Relaxed surfaces of Ge2Zr11N4TiTe2 (Pmm2)

Miller indices refer to the conventional cell with roughly a = 3.5 Å, b = 8.6 Å, c = 11.5 Å. A slab's termination, or an adsorbate's site, needn't be the most stable one. Unless it was free, the lattice is the bulk crystal's, which may come from another functional.

A (001) slab (4 Ge, 8 N, 4 Te, 2 Ti and 22 Zr atoms), relaxed in r2SCAN with the first 14 atoms held:
40
Lattice="7.0016 0 0 0 8.6004 0 0 0 26.4923" pbc="T T F"
Zr 0 2.591 11.831
Zr 3.501 2.591 11.831
Zr 0 6.009 11.831
Zr 3.501 6.009 11.831
Ge 0 0 13.155
Ge 3.501 0 13.155
Ge 1.75 4.3 13.158
Ge 5.251 4.3 13.158
Zr 1.75 1.685 14.481
Zr 5.251 1.685 14.481
Zr 1.75 6.915 14.481
Zr 5.251 6.915 14.481
Zr 0 4.3 15.265
Zr 3.501 4.3 15.265
Te 0 4.3 7.478
Zr 0 1.649 9.014
Zr 3.501 1.605 9.046
Zr 0 6.952 9.014
Zr 3.501 6.995 9.046
Zr 1.814 4.3 9.797
Zr 5.188 4.3 9.797
N 1.744 2.129 10.328
N 5.257 2.129 10.328
N 1.744 6.471 10.328
N 5.257 6.471 10.328
Zr 1.739 0 11.067
Zr 5.262 0 11.067
N 0 2.086 15.981
N 3.501 2.105 15.978
N 0 6.515 15.981
N 3.501 6.496 15.978
Ti 0 0 16.419
Ti 3.501 0 16.415
Zr 1.767 2.591 17.284
Zr 5.234 2.591 17.284
Zr 1.767 6.009 17.284
Zr 5.234 6.009 17.284
Te 1.752 0 18.626
Te 5.25 0 18.626
Te 3.501 4.3 19.022

A (103) slab (8 Ge, 16 N, 8 Te, 4 Ti and 44 Zr atoms), relaxed in r2SCAN with the first 40 atoms held:
80
Lattice="8.6004 0 0 0 15.5683 0 0 0 24.0428" pbc="T T F"
Ge 4.3 4.955 10.084
Te 4.3 12.805 10.144
Zr 4.3 7.692 10.214
Zr 2.578 10.421 10.337
Zr 6.022 10.421 10.337
Zr 4.3 0.151 10.436
Zr 2.591 2.795 10.482
Zr 6.009 2.795 10.482
N 2.097 8.196 10.675
N 6.503 8.196 10.675
N 2.119 0.514 10.768
N 6.481 0.514 10.768
Zr 1.685 5.932 10.977
Zr 6.915 5.932 10.977
Ti 0 8.499 10.952
Zr 1.665 13.84 11.09
Zr 6.936 13.84 11.09
Te 0 11.375 11.209
Zr 0 1.045 11.253
Ge 0 3.772 11.374
Ge 4.3 2.594 12.668
Te 4.3 10.443 12.728
Zr 4.3 5.33 12.798
Zr 2.578 8.059 12.921
Zr 6.022 8.059 12.921
Zr 4.3 13.357 13.02
Zr 2.591 0.434 13.066
Zr 6.009 0.434 13.066
N 2.097 5.834 13.259
N 6.503 5.834 13.259
N 2.119 13.721 13.352
N 6.481 13.721 13.352
Ti 0 6.138 13.536
Zr 1.685 3.57 13.561
Zr 6.915 3.57 13.561
Zr 1.665 11.478 13.674
Zr 6.936 11.478 13.674
Te 0 9.013 13.793
Zr 0 14.252 13.838
Ge 0 1.411 13.959
Te 4.3 15.086 7.257
Ge 4.3 7.235 7.384
Zr 4.3 9.9 7.738
Zr 4.3 2.355 7.923
Zr 2.651 4.983 7.944
Zr 5.949 4.983 7.944
Zr 2.65 12.508 7.915
Zr 5.951 12.508 7.915
Te 0 13.697 8.028
N 2.082 10.407 8.057
N 6.518 10.407 8.057
N 2.145 2.768 8.224
N 6.456 2.768 8.224
Ge 0 5.991 8.238
Zr 1.668 8.25 8.468
Zr 6.933 8.25 8.468
Ti 0 10.751 8.509
Zr 1.653 0.604 8.589
Zr 6.948 0.604 8.589
Zr 0 3.28 8.699
Zr 4.3 3.105 15.345
Zr 2.597 5.749 15.429
Zr 6.003 5.749 15.429
Zr 4.3 11.085 15.556
Zr 2.595 13.681 15.573
Zr 6.005 13.681 15.573
Ge 4.3 0.37 15.782
N 2.079 3.607 15.796
N 6.521 3.607 15.796
Ti 0 3.964 15.954
N 2.133 11.489 15.977
N 6.468 11.489 15.977
Zr 1.635 1.424 16.103
Zr 6.966 1.424 16.103
Te 4.3 8.135 16.107
Zr 1.603 9.358 16.072
Zr 6.997 9.358 16.072
Zr 0 12.013 16.331
Te 0 6.713 16.647
Ge 0 14.701 16.663

A (011) slab (4 Ge, 8 N, 4 Te, 2 Ti and 22 Zr atoms), relaxed in r2SCAN with the first 16 atoms held:
40
Lattice="3.5008 0 0 0 14.3541 0 0 0 27.8479" pbc="T T F"
Zr 0 12.7 11.76
Te 1.75 0.736 12.051
N 0 4.16 12.108
Ge 1.75 7.714 12.2
N 1.75 11.276 12.258
Zr 0 9.8 12.773
Zr 1.75 3.316 13.341
Zr 0 6.027 13.462
Zr 0 0.341 14.426
Zr 1.75 11.97 14.386
Zr 1.75 8.222 15.086
N 0 6.8 15.635
Ge 0 10.293 15.641
Te 0 3.043 15.695
N 1.75 13.816 15.651
Zr 1.75 5.379 16.098
Zr 0 9.373 7.537
Zr 1.75 6.882 7.554
Zr 1.75 2.993 8.407
Te 0 12.194 8.557
Ge 0 5.149 8.723
N 0 1.612 8.752
N 1.75 8.669 8.789
Zr 1.75 0.189 9.288
Zr 0 7.741 10.038
Zr 1.75 10.409 10.175
Ti 0 2.549 10.754
Zr 1.75 5.079 10.89
Zr 0 12.914 16.916
Zr 1.75 1.162 17.096
Ti 0 7.712 17.58
Zr 1.75 10.272 17.761
Zr 0 3.466 18.569
N 0 9.285 18.946
Te 1.75 5.911 19.043
Ge 1.75 12.909 19.084
N 1.75 2.106 19.226
Zr 0 0.691 19.562
Zr 1.75 8.613 20.19
Zr 0 11.109 20.2

A (113) slab (10 Ge, 20 N, 10 Te, 5 Ti and 55 Zr atoms), relaxed in r2SCAN with the first 29 atoms held:
100
Lattice="9.2856 0 0 3.9595 15.0564 0 0 0 27.2913" pbc="T T F"
Zr 4.643 15.032 11.504
Zr 4.918 9.482 11.905
Zr 2.926 2.121 12.04
N 4.704 7.238 12.367
N 6.663 14.877 12.45
Zr 4.425 4.97 12.775
Zr 6.424 12.621 12.889
Ti 6.646 7.041 13.236
Zr 9.694 8.226 13.389
Zr 7.726 0.859 13.531
Te 7.306 9.841 13.482
Zr 8.626 14.91 13.525
Ge 0.683 2.502 13.642
Ge 5.326 2.5 13.64
N 8.588 6.216 13.574
Zr 7.547 4.149 13.744
Te 2.663 10.098 13.699
N 10.589 13.845 13.67
Zr 10.629 5.158 13.766
Zr 9.508 11.81 13.847
Zr 12.609 12.938 13.979
Zr 3.598 7.387 14.38
Zr 1.606 0.026 14.515
N 3.384 5.143 14.842
N 5.343 12.782 14.925
Zr 3.106 2.875 15.25
Zr 5.104 10.526 15.364
Ti 5.326 4.946 15.71
Zr 8.374 6.131 15.864
N 5.379 3.563 7.839
Te 9.977 13.903 8.019
Zr 5.073 1.645 8.12
Zr 7.16 9.102 8.064
Ge 8.109 6.558 8.359
Te 5.329 14.271 8.437
Zr 7.273 3.978 8.571
Zr 10.329 4.934 8.632
Ge 3.277 6.785 8.565
Ti 9.314 11.098 8.609
N 11.202 10.332 8.675
Zr 12.25 12.264 8.658
N 9.187 2.877 8.754
Zr 10.16 8.341 8.904
Zr 8.113 0.91 9.001
Zr 3.919 9.369 8.971
Zr 1.898 1.999 9.132
Zr 4.177 4.236 9.441
Zr 6.188 11.545 9.521
N 6.013 9.284 9.899
N 3.961 1.918 9.975
Zr 5.758 7.067 10.266
Zr 7.735 14.733 10.423
Ti 7.974 9.211 10.843
Zr 10.985 10.359 11.021
Zr 5.952 1.953 11.106
Zr 9.013 2.946 11.097
Ge 1.966 4.604 11.147
Ge 6.619 4.588 11.108
N 9.886 8.294 11.126
Te 8.599 12.021 11.054
N 7.921 0.883 11.218
Zr 8.857 6.246 11.23
Te 3.997 12.222 11.247
Zr 2.675 7.263 11.296
Zr 10.8 13.921 11.314
Te 5.967 7.707 15.922
N 7.3 4.143 16.022
Zr 7.298 12.807 16.004
Zr 10.37 13.824 16.049
Ge 4.04 0.406 16.133
N 9.292 11.767 16.148
Ge 8.678 0.424 16.173
Zr 6.271 2.075 16.162
Zr 9.337 3.094 16.175
Te 10.617 7.921 16.239
Zr 8.208 9.684 16.263
Zr 11.286 10.788 16.397
Zr 2.323 5.285 16.79
Zr 4.243 12.997 17.03
N 2.124 3.105 17.334
N 4.037 10.765 17.412
Zr 3.833 8.497 17.734
Zr 1.84 0.852 17.834
Ti 4.15 2.964 18.006
Zr 7.13 4.125 18.229
Zr 6.065 10.725 18.366
Zr 9.08 11.726 18.393
N 6.029 2.177 18.467
Zr 4.962 0.143 18.648
Zr 6.931 7.785 18.568
N 8.019 9.728 18.618
Zr 8.004 1.091 18.697
Te 4.579 5.683 18.714
Ge 6.7 13.328 18.725
Zr 9.941 8.796 18.875
Ge 11.138 13.525 18.914
Zr 0.925 3.466 19.128
Zr 12.142 10.987 19.256
N 0.606 1.555 19.419
Te 8.945 6.09 19.778

A (121) slab (8 Ge, 16 N, 8 Te, 4 Ti and 44 Zr atoms), relaxed in r2SCAN with the first 35 atoms held:
80
Lattice="11.0901 0 0 2.2102 11.8086 0 0 0 25.5882" pbc="T T F"
Ge 6.67 9.952 10.808
Zr 9.081 11.31 10.827
Zr 7.961 5.572 10.853
Zr 10.005 0.197 11.293
Zr 3.168 5.431 11.45
Zr 11.11 6.422 11.369
Zr 4.258 11.175 11.399
Ti 4.459 1.262 11.545
Zr 1.355 2.301 11.512
Zr 5.565 7.602 11.648
Zr 2.45 8.416 11.554
Zr 7.564 2.177 12.039
Zr 8.679 8.288 12.096
Ge 11.11 9.643 12.13
Te 10.005 3.825 12.15
N 6.086 0.558 12.739
N 0.623 0.542 12.804
N 1.711 6.585 12.822
N 7.208 6.594 12.784
Te 3.354 3.184 13.394
Zr 5.751 4.948 13.495
Ge 4.459 9.328 13.45
Zr 6.871 10.686 13.469
Zr 10.005 11.382 13.935
Zr 8.899 5.798 14.011
Zr 2.048 10.551 14.041
Zr 0.958 4.807 14.092
Ti 2.249 0.638 14.187
Zr 10.235 1.677 14.155
Zr 11.33 7.792 14.196
Zr 3.354 6.977 14.29
Zr 5.354 1.553 14.681
Zr 6.469 7.664 14.738
Te 7.794 3.2 14.792
Ge 8.899 9.019 14.772
Te 0.931 3.822 7.564
Te 7.725 4.333 7.847
N 11.518 7.467 8.008
N 5.889 7.822 7.998
Ge 8.863 10.804 8.047
Zr 9.039 0.161 8.344
Zr 10 6.195 8.349
Zr 1.125 0.963 8.724
Zr 4.161 0.091 8.846
Zr 5.366 6.086 8.885
Zr 1.971 6.466 8.896
Zr 7.697 8.367 8.882
Ti 6.704 1.865 9.046
Zr 4.589 9.027 9.041
Zr 3.289 3.08 9.151
Ge 2.23 10.383 9.341
Zr 9.757 2.873 9.449
Zr 10.876 8.926 9.355
N 3.854 7.217 10.126
N 9.347 7.252 10.109
N 2.801 1.17 10.239
N 8.325 1.183 10.156
Te 5.589 3.785 10.749
N 5.045 5.964 15.4
N 10.652 5.958 15.403
N 6.137 11.728 15.394
N 11.755 11.725 15.484
Zr 3.645 4.282 16.098
Ge 2.25 8.572 16.237
Zr 4.664 10.048 16.175
Zr 10.069 4.032 16.433
Ti 0.337 0.637 16.518
Zr 10.97 9.924 16.538
Zr 8.037 1.051 16.709
Zr 6.753 5.193 16.651
Zr 7.853 10.652 16.674
Zr 9.258 7.092 16.759
Zr 1.201 6.185 16.883
Zr 3.219 0.993 17.121
Zr 4.339 7.017 17.215
N 3.884 11.533 17.444
Ge 6.723 8.206 17.52
N 9.681 11.131 17.587
Te 5.571 2.641 17.725
Te 1.355 3.292 17.929

A (123) slab (10 Ge, 20 N, 10 Te, 5 Ti and 55 Zr atoms), relaxed in r2SCAN with the first 41 atoms held:
100
Lattice="11.0901 0 0 -4.4595 14.0858 0 0 0 27.684" pbc="T T F"
N 8.296 7.764 11.807
Zr -1.316 9.527 11.765
N 4.998 0.826 11.898
N 10.591 0.803 11.93
Zr 6.469 2.655 11.896
Zr 6.871 5.932 11.853
N 2.833 7.725 11.861
Zr -0.919 13.119 11.94
Zr 2.048 5.592 12.333
Ge 8.899 3.898 12.436
Zr 5.379 12.765 12.44
Zr -1.086 6.402 12.546
Te 1.125 11.013 12.487
Zr 2.23 13.714 12.737
Ti 4.459 7.295 13.179
Zr 1.144 0.617 13.438
Te 5.565 9.953 13.399
Ge 2.249 3.11 13.541
Zr 1.355 8.27 13.539
Zr 9.12 1.407 13.657
N 6.086 6.194 14.022
Zr 7.564 7.957 13.98
Zr 4.259 1.085 14.111
Zr 4.661 4.362 14.068
N 0.623 6.155 14.076
N -1.672 13.342 14.113
N 3.921 13.319 14.145
Zr -3.129 11.549 14.155
Zr -0.163 4.023 14.548
Ge 6.689 2.328 14.651
Te -1.086 9.443 14.702
Zr 3.168 11.195 14.655
Zr 7.794 4.832 14.761
Zr 0.02 12.144 14.952
Ti 2.249 5.725 15.394
Te 3.354 8.383 15.614
Zr 5.565 13.133 15.653
Ge 0.039 1.541 15.756
Zr -0.855 6.7 15.754
Zr 2.45 13.923 15.872
Zr 5.354 6.388 16.195
N 3.696 3.638 7.887
Zr 3.005 1.798 8.21
Zr -0.048 2.685 8.51
Te -0.82 13.034 8.492
Ge 6.841 6.159 8.904
Zr 5.477 3.77 8.985
Zr 2.416 4.536 9.27
N 7.084 2.346 9.686
Zr -2.009 7.501 9.748
Zr 0.659 10.866 9.69
Zr 5.688 0.663 9.797
N 1.677 2.456 9.817
Zr 8.514 4.109 9.769
N -0.447 9.155 9.761
Ge -0.129 5.457 9.887
Te 3.402 12.614 10.007
Zr 4.381 7.147 10.081
N 5.026 9.066 10.08
Zr 0.994 0.345 10.281
Zr 8.924 1.208 10.439
Zr 1.167 7.812 10.411
Te -3.318 11.564 11.023
Ti 6.634 8.909 11.071
Zr 3.335 2.203 11.297
Ge 4.457 4.663 11.301
Zr 3.553 9.829 11.285
Zr 0.222 3 11.473
Zr 2.473 2.779 16.218
N 3.892 4.638 16.226
N 9.518 4.598 16.302
Zr 5.832 9.969 16.321
N 1.704 11.777 16.336
N 7.255 11.8 16.324
Zr -2.426 13.632 16.338
Zr 8.738 2.426 16.702
Ge 4.476 0.733 16.833
Zr 1.029 9.645 16.773
Zr 5.572 3.218 16.892
Te 7.792 7.889 17.113
Zr -2.123 10.66 17.18
Ti 0.048 4.115 17.624
Zr 3.361 11.644 17.753
Zr 7.956 5.051 17.911
Te 1.042 6.81 18.055
Zr 0.261 12.371 18.068
N 7.267 2.955 18.313
Zr 3.174 4.753 18.306
Ge 4.61 14.016 18.256
Zr 0.417 1.307 18.43
N 1.773 3.081 18.42
Zr 3.811 8.614 18.432
N 4.965 10.285 18.364
Zr 6.45 11.97 18.426
Zr 6.554 0.883 18.818
Zr 3.434 1.684 19.082
Ge -2.246 13.197 19.164
Ti 8.86 2.804 19.503
Te 5.302 6.387 19.555
Zr 5.902 3.563 19.912

A (032) slab (8 Ge, 16 N, 8 Te, 4 Ti and 44 Zr atoms), relaxed in r2SCAN with the first 38 atoms held:
80
Lattice="3.5008 0 0 0 38.5295 0 0 0 25.3429" pbc="T T F"
Ge 1.75 16.025 10.791
Te 0 35.211 10.83
Ti 0 25.364 10.937
Zr 1.75 5.699 11.137
Zr 1.75 11.494 11.128
Zr 1.75 1.886 11.156
Zr 0 21.01 11.249
Zr 0 30.572 11.235
N 0 0.389 11.443
N 1.75 19.52 11.485
Zr 1.75 27.797 11.607
Zr 1.75 37.438 11.644
Zr 0 8.373 11.663
Zr 0 14.14 11.732
Zr 0 17.975 11.728
Zr 1.75 33.11 11.879
Te 1.75 23.309 11.963
Ge 0 3.825 12.072
N 0 26.668 12.631
N 1.75 7.289 12.712
Te 0 10.805 13.396
Ge 1.75 30.148 13.356
Ti 0 0.958 13.503
Zr 1.75 16.009 13.722
Zr 1.75 19.822 13.702
Zr 1.75 25.617 13.693
Zr 0 6.166 13.8
Zr 0 35.133 13.815
N 0 14.512 14.008
N 1.75 33.643 14.05
Zr 1.75 3.391 14.172
Zr 1.75 13.031 14.209
Zr 0 22.496 14.229
Zr 0 28.263 14.297
Zr 0 32.098 14.294
Zr 1.75 8.703 14.444
Te 1.75 37.432 14.528
Ge 0 17.948 14.637
N 0 36.789 7.947
Te 0 21.073 8.229
Ge 1.75 1.906 8.287
Zr 1.75 35.898 8.483
Zr 1.75 30.15 8.646
Ti 0 11.338 8.734
Zr 0 16.379 8.678
Zr 1.75 26.236 8.708
N 1.75 5.466 8.827
N 0 24.809 8.802
Zr 0 6.804 8.851
Zr 1.75 13.746 9.048
Zr 0 0.01 9.119
Zr 0 3.89 9.101
Te 1.75 9.197 9.11
Zr 1.75 23.351 9.132
Zr 0 32.735 9.128
Zr 1.75 18.943 9.322
Ge 0 28.249 9.509
N 0 12.633 10.144
N 1.75 31.687 10.151
N 0 2.243 15.17
N 1.75 21.361 15.288
Ge 1.75 5.787 15.923
Ti 0 15.004 15.999
Te 0 24.824 16.136
Zr 1.75 1.258 16.242
Zr 0 10.741 16.314
Zr 1.75 30.092 16.324
Zr 1.75 33.988 16.337
Zr 0 20.167 16.374
Zr 1.75 27.182 16.578
N 0 28.516 16.599
Zr 0 3.811 16.711
N 1.75 9.271 16.713
Zr 1.75 17.457 16.706
Zr 0 7.817 16.791
Zr 0 36.642 16.878
Zr 1.75 22.582 16.951
Te 1.75 13.111 17.184
Ge 0 32.077 17.157
N 1.75 35.777 17.448

A (010) slab (4 Ge, 8 N, 4 Te, 2 Ti and 22 Zr atoms), relaxed in r2SCAN with the first 20 atoms held:
40
Lattice="3.5008 0 0 0 11.4923 0 0 0 30.536" pbc="T T F"
Zr 1.75 3.29 11.8
Te 0 5.638 11.8
Zr 0 9.366 11.8
Ge 1.75 11.473 11.8
Zr 0 1.307 13.509
Zr 1.75 7.268 13.522
N 1.75 2.798 13.981
N 0 8.683 14.003
Zr 0 4.236 14.436
Zr 1.75 10.15 14.415
Zr 1.75 2.078 16.1
Te 1.75 5.975 16.1
Ti 0 8.272 16.1
Ge 0 11.476 16.1
Zr 0 4.236 17.765
Zr 1.75 10.15 17.785
N 1.75 2.798 18.22
N 0 8.683 18.197
Zr 0 1.307 18.691
Zr 1.75 7.268 18.679
Te 1.75 5.925 7.345
Ge 0 0.013 7.433
Zr 1.75 2.086 7.578
Ti 0 8.068 7.85
Zr 0 4.323 9.148
Zr 1.75 10.185 9.132
N 1.75 2.837 9.583
N 0 8.672 9.688
Zr 0 1.342 10.09
Zr 1.75 7.237 10.087
Zr 1.75 3.25 20.443
Te 0 5.636 20.371
Zr 0 9.389 20.368
Ge 1.75 0.038 20.467
Zr 1.75 7.253 22.129
Zr 0 1.329 22.243
N 0 8.659 22.573
N 1.75 2.839 22.736
Zr 0 4.23 22.899
Zr 1.75 10.081 22.897

A (031) slab (8 Ge, 16 N, 8 Te, 4 Ti and 44 Zr atoms), relaxed in r2SCAN with the first 30 atoms held:
80
Lattice="3.5008 0 0 0 35.5334 0 0 0 26.072" pbc="T T F"
N 0 22.164 11.037
Zr 0 2.723 11.055
Ge 0 13.216 11.107
Te 0 30.894 11.129
N 1.75 4.283 11.151
Zr 0 5.789 11.244
Zr 0 17.745 11.693
Zr 1.75 28.616 11.698
Zr 1.75 20.908 11.846
Ti 0 10.107 11.883
Te 1.75 7.879 12.439
Zr 1.75 32.892 12.406
N 1.75 16.46 12.483
Ge 1.75 25.405 12.499
N 0 34.381 12.53
Zr 1.75 0.371 12.575
Zr 0 23.36 13.009
Zr 1.75 12.338 13.063
Zr 0 15.127 13.301
Zr 1.75 4.098 13.382
N 0 11.014 13.818
Zr 0 27.105 13.836
Ge 0 2.066 13.889
Te 0 19.744 13.911
N 1.75 28.666 13.933
Zr 0 30.172 14.026
Zr 0 6.595 14.475
Zr 1.75 17.465 14.479
Zr 1.75 9.757 14.628
Ti 0 34.49 14.664
Zr 1.75 34.718 7.647
Zr 0 1.823 7.685
Zr 1.75 26.385 7.88
Ge 0 24.304 8.223
Te 0 6.503 8.297
Zr 0 13.965 8.328
N 1.75 15.396 8.31
N 0 33.345 8.269
Zr 0 16.802 8.664
Zr 1.75 4.182 8.915
Zr 0 28.841 8.962
Zr 1.75 32.136 9.051
Ti 0 21.36 9.301
Te 1.75 19.157 9.377
Ge 1.75 1.102 9.667
Zr 1.75 8.493 9.693
N 0 9.989 9.722
N 1.75 27.601 9.68
Zr 1.75 11.475 9.771
Zr 1.75 23.547 10.22
Zr 0 34.566 10.27
Zr 0 26.261 10.491
Zr 1.75 15.216 10.649
Zr 1.75 21.694 15.21
N 0 23.174 15.207
Te 1.75 32.299 15.229
N 1.75 5.317 15.295
Ge 1.75 14.423 15.327
Zr 1.75 24.761 15.35
Zr 0 12.327 15.676
Zr 1.75 1.191 15.821
Zr 0 3.916 16.099
Zr 1.75 28.441 16.247
N 0 35.392 16.575
Zr 0 16.137 16.729
Ge 0 26.359 16.737
N 1.75 17.653 16.811
Zr 0 19.165 16.751
Te 0 8.423 16.861
Ti 0 23.14 17.149
Zr 1.75 6.048 17.268
Zr 0 30.947 17.325
Zr 1.75 34.202 17.425
Zr 1.75 10.733 17.668
N 1.75 29.976 17.688
N 0 12.141 18.021
Zr 1.75 13.566 18.026
Ge 1.75 3.162 18.117
Te 1.75 21.209 18.175
Zr 0 1.06 18.411

A (032) slab (8 Ge, 16 N, 8 Te, 4 Ti and 44 Zr atoms), relaxed in r2SCAN with the first 35 atoms held:
80
Lattice="3.5008 0 0 0 38.5295 0 0 0 24.6172" pbc="T T F"
Zr 1.75 1.21 10.402
Zr 1.75 30.132 10.431
Zr 1.75 33.945 10.411
Zr 0 10.726 10.524
Zr 0 20.289 10.509
N 0 28.635 10.717
N 1.75 9.236 10.759
Zr 1.75 17.514 10.881
Zr 1.75 27.154 10.918
Zr 0 36.619 10.938
Zr 0 3.856 11.006
Zr 0 7.692 11.003
Te 1.75 13.026 11.237
Zr 1.75 22.826 11.153
Ge 0 32.071 11.347
N 0 16.384 11.905
N 1.75 35.535 11.987
Ge 1.75 19.865 12.631
Te 0 0.521 12.67
Ti 0 29.204 12.777
Zr 1.75 5.726 12.996
Zr 1.75 9.539 12.977
Zr 1.75 15.333 12.967
Zr 0 24.849 13.089
Zr 0 34.412 13.074
N 0 4.229 13.282
N 1.75 23.359 13.324
Zr 1.75 31.637 13.446
Zr 1.75 2.748 13.483
Zr 0 12.213 13.503
Zr 0 17.979 13.571
Zr 0 21.815 13.568
Zr 1.75 36.949 13.718
Te 1.75 27.149 13.802
Ge 0 7.664 13.912
Te 0 10.788 7.502
Ge 1.75 30.065 7.569
Zr 0 6.103 7.911
Zr 1.75 19.897 7.91
Zr 1.75 25.443 7.924
Ti 0 1.047 8.013
Zr 1.75 15.949 8.029
N 0 14.527 8.117
N 1.75 33.676 8.1
Zr 0 35.023 8.126
Zr 1.75 3.46 8.316
Zr 1.75 13.061 8.415
Zr 0 22.507 8.421
Zr 0 32.094 8.364
Te 1.75 37.427 8.379
Zr 0 28.221 8.497
Zr 1.75 8.657 8.594
Ge 0 17.996 8.774
N 0 2.354 9.416
N 1.75 21.396 9.414
Ge 1.75 5.782 10.002
Te 0 24.969 10.126
Ti 0 15.066 10.272
N 1.75 11.063 14.528
N 0 30.492 14.453
Ge 1.75 34.01 15.189
Ti 0 4.632 15.359
Te 0 14.641 15.41
Zr 1.75 29.5 15.512
Zr 0 0.411 15.582
Zr 1.75 19.842 15.591
Zr 1.75 23.718 15.608
Zr 0 9.995 15.666
Zr 1.75 16.953 15.879
N 0 18.282 15.879
Zr 0 32.054 15.991
N 1.75 37.465 15.985
Zr 1.75 7.039 16.069
Zr 1.75 12.424 16.11
Zr 0 36.023 16.066
Zr 0 26.376 16.161
Ge 0 21.817 16.436
Te 1.75 2.692 16.489
N 0 6.049 16.606
N 1.75 25.504 16.721

A (023) slab (8 Ge, 16 N, 8 Te, 4 Ti and 44 Zr atoms), relaxed in r2SCAN with the first 47 atoms held:
80
Lattice="3.5008 0 0 0 34.5542 0 0 0 30.5063" pbc="T T F"
N 1.75 33.61 11.778
Ti 0 24.767 11.961
Zr 1.75 10.693 12.298
Ge 0 12.833 12.428
Ge 1.75 30.108 12.431
Zr 0 32.266 12.577
Zr 1.75 18.243 12.82
N 0 26.607 13.049
N 0 9.409 13.119
Zr 0 2.838 13.221
Zr 0 15.648 13.164
Zr 1.75 0.16 13.725
Te 1.75 23.24 13.675
Te 0 5.739 13.927
Zr 1.75 8.108 13.855
Zr 0 20.84 13.866
Zr 0 28.706 14.004
Zr 1.75 26.025 14.425
Zr 1.75 13.209 14.539
N 1.75 2.221 14.597
N 1.75 19.544 14.638
Ti 0 10.701 14.821
Zr 1.75 31.181 15.158
Ge 1.75 16.042 15.291
Ge 0 33.321 15.289
Zr 0 18.2 15.438
Zr 1.75 4.177 15.68
N 0 12.541 15.909
Zr 0 1.581 16.024
N 0 29.897 15.98
Zr 0 23.326 16.081
Te 1.75 9.174 16.535
Zr 1.75 20.648 16.585
Zr 0 6.774 16.727
Zr 1.75 28.596 16.716
Te 0 26.227 16.787
Zr 0 14.64 16.864
Zr 1.75 11.959 17.286
Zr 1.75 33.697 17.4
N 1.75 5.478 17.499
N 1.75 22.709 17.458
Ti 0 31.189 17.681
Zr 1.75 17.114 18.018
Ge 0 19.255 18.149
Ge 1.75 1.975 18.151
Zr 0 4.134 18.298
Zr 1.75 24.665 18.54
Zr 0 30.885 7.642
Zr 1.75 28.381 8.06
N 1.75 30.319 8.95
Ge 0 26.875 9.527
Zr 1.75 24.71 9.6
Zr 1.75 32.264 9.967
N 0 23.423 10.229
Zr 0 29.659 10.322
Zr 0 16.739 10.403
Zr 1.75 14.281 10.91
Te 0 19.705 10.89
Zr 0 0.305 11.147
Zr 1.75 22.166 11.064
Zr 1.75 27.249 11.674
N 1.75 16.287 11.754
N 0 32.98 18.748
N 0 15.801 18.845
Zr 0 22.083 18.872
Zr 1.75 14.562 19.545
Zr 0 27.217 19.518
Te 1.75 29.701 19.488
Zr 0 0.46 19.621
Te 0 12.143 19.673
Zr 1.75 32.562 20.102
Zr 1.75 19.688 20.225
N 1.75 26.02 20.435
Ti 0 17.131 20.557
Ge 1.75 22.519 20.995
Zr 0 24.701 21.052
N 0 18.944 21.58
Te 1.75 15.681 22.237
Zr 0 20.979 22.449
Zr 1.75 18.488 22.903

A (113) slab (10 Ge, 20 N, 10 Te, 5 Ti and 55 Zr atoms), relaxed in r2SCAN with the first 32 atoms held:
100
Lattice="9.2856 0 0 3.9595 15.0564 0 0 0 27.0478" pbc="T T F"
Te 2.663 1.326 11.308
N 10.589 5.073 11.278
Zr 11.506 10.434 11.353
Zr 5.303 11.443 11.374
Zr 9.508 3.038 11.455
Zr 3.323 4.166 11.587
Zr 7.557 13.672 11.988
Zr 5.566 6.311 12.123
N 7.343 11.427 12.45
N 5.343 4.01 12.533
Zr 7.065 9.16 12.858
Zr 5.104 1.754 12.972
Ti 9.286 11.23 13.319
Zr 12.334 12.416 13.472
Zr 7.306 4.043 13.608
Zr 10.366 5.048 13.614
Te 9.946 14.03 13.565
Ge 3.323 6.692 13.725
Ge 7.966 6.69 13.724
N 11.228 10.406 13.657
N 9.269 2.978 13.753
Zr 10.186 8.339 13.828
Zr 3.983 9.348 13.849
Te 5.303 14.288 13.783
Zr 8.188 0.943 13.93
Zr 2.003 2.071 14.062
Zr 6.238 11.577 14.463
Zr 4.246 4.216 14.598
N 6.023 9.332 14.925
N 4.023 1.916 15.008
Zr 5.745 7.065 15.333
Zr 7.744 14.716 15.447
N 6.191 0.116 7.893
N 8.023 7.758 7.923
Te 8.691 3.076 8.026
Zr 9.72 13.226 8.086
Zr 7.716 5.838 8.201
Ge 10.796 10.717 8.428
Te 3.989 3.443 8.507
Ti 7.926 0.304 8.645
Ge 5.895 10.983 8.643
Zr 1.619 1.393 8.734
Zr 9.917 8.165 8.657
Zr 3.698 9.114 8.725
N 2.543 7.068 8.838
N 4.546 14.531 8.752
Zr 3.499 12.547 8.99
Zr 1.465 5.104 9.072
Zr 6.54 13.559 9.071
Zr 4.545 6.202 9.22
Zr 4.891 0.718 9.454
Zr 6.831 8.43 9.526
N 8.661 13.495 9.954
N 6.609 6.121 10.056
Zr 8.407 11.259 10.372
Zr 6.41 3.885 10.512
Ti 10.615 13.379 10.963
Te 7.269 1.17 11.114
Zr 4.324 14.545 11.104
Zr 8.604 6.133 11.189
Zr 2.371 7.139 11.182
Ge 4.614 8.789 11.233
Ge 9.267 8.774 11.198
N 12.533 12.483 11.209
Ti 7.956 9.154 15.862
Zr 11.056 10.295 16.012
Te 8.63 11.885 15.994
Zr 5.978 1.934 16.091
Zr 9.045 2.962 16.138
N 9.944 8.33 16.125
N 7.981 0.905 16.228
Ge 2.017 4.585 16.219
Ge 6.687 4.581 16.205
Zr 8.901 6.264 16.234
Zr 2.69 7.236 16.29
Te 3.995 12.121 16.285
Zr 10.855 13.877 16.345
Zr 4.645 14.984 16.478
Zr 4.932 9.462 16.935
Zr 2.917 2.132 17.131
N 4.773 7.268 17.362
N 6.683 14.947 17.482
Zr 4.496 5.025 17.774
Zr 6.492 12.688 17.806
Ti 6.76 7.14 18.11
Zr 9.73 8.26 18.334
Zr 8.713 14.923 18.441
Zr 7.76 0.875 18.478
N 8.662 6.326 18.555
Zr 9.591 11.985 18.635
Zr 7.596 4.336 18.725
Zr 10.63 5.299 18.715
N 10.667 13.931 18.714
Ge 5.332 2.491 18.797
Te 7.238 9.868 18.808
Zr 12.618 13.029 18.901
Ge 9.831 2.668 18.991
Zr 3.608 7.519 19.168
Zr 1.561 0.117 19.336
Te 11.775 10.199 19.381
